Computed properties of Rb3K3OTe2 (Fmm2)

Rb3K3OTe2 was built from Cs6OTe2 (Fm-3m; itself a constructed crystal) by replacing Cs by Rb, then replacing 50% of the Rb by K in an ordered pattern.

Structure relaxed by r2SCAN in our DFT code. Also run on that structure: the hybrid HSE06 (our DFT code). Relaxed separately: PBEsol (our DFT code).

Computing times, on virtual CPUs of a shared AMD EPYC server
Method | k-points | One run
r2SCAN (our DFT code) | 4×4×4 | 94 s on 1 CPU
PBEsol (our DFT code) | 4×4×4 | 44 s on 1 CPU
r2SCAN+D3(BJ)-ATM (our DFT code) | 4×4×4 | 44 s on 1 CPU
MS0 (VASP) | 4×4×4 | not given
HSE06 (our DFT code) | 3×3×3 | 54 s on 2 CPUs
DD-RSH-CAM (our DFT code) | 3×3×3 | 87 s on 2 CPUs
One run is the wall time to compute the 9-atom cell from scratch, at fixed geometry with those k-points, plus any analysis of its bands, orbitals and charges, which differs between methods. One run of DD-RSH-CAM (our DFT code) leaves out the run for its permittivity.

Spin-orbit coupling is left out of the properties listed below, though the crystal holds Te.

The crystal is orthorhombic (Fmm2). Its primitive cell in POSCAR format:
Rb3K3OTe2
1.0
0 5.4458 5.5199
5.3717 0 5.5199
5.3717 5.4458 0
O Te Rb K
1 2 3 3
Direct
0.0024 0.9976 0.0024
0.2509 0.2491 0.2509
0.7509 0.7491 0.7509
0.7571 0.2429 0.2439
0.2439 0.7561 0.7571
0.7612 0.2388 0.7612
0.2317 0.7683 0.2317
0.2284 0.2266 0.7734
0.7734 0.7716 0.2284

K has 1 O at 2.50 to 2.51 and 4 Te at 3.83 to 3.86 Å; Rb has 1 O at 2.62 to 2.63 and 4 Te at 3.85 to 3.88 Å.

At 0 K, r2SCAN finds no imaginary vibration at the zone centre, though PBEsol finds a vibration that is very soft or unstable. Its r2SCAN energy of mixing from Rb6OTe2 and K6OTe2 in the Fm-3m structure is +4 meV/atom.

Property | r2SCAN | HSE06 | PBEsol
Band gap (eV) | 1.80 | 2.11 | 1.39
Formation energy (eV/atom) | −1.193 | n/a | −1.016
Volume per atom (Å³) | 35.88 | n/a | 34.70
Mean static permittivity | 9.4 | n/a | n/a
Bulk modulus (GPa) | n/a | n/a | 13
Harmonic-mean electron mass (m_e) | 0.327 | n/a | 0.259

In r2SCAN the gap is direct; the valence edge is mainly Te p. The hybrid DD-RSH-CAM in our DFT code disagrees on the band gap, giving 2.94 eV.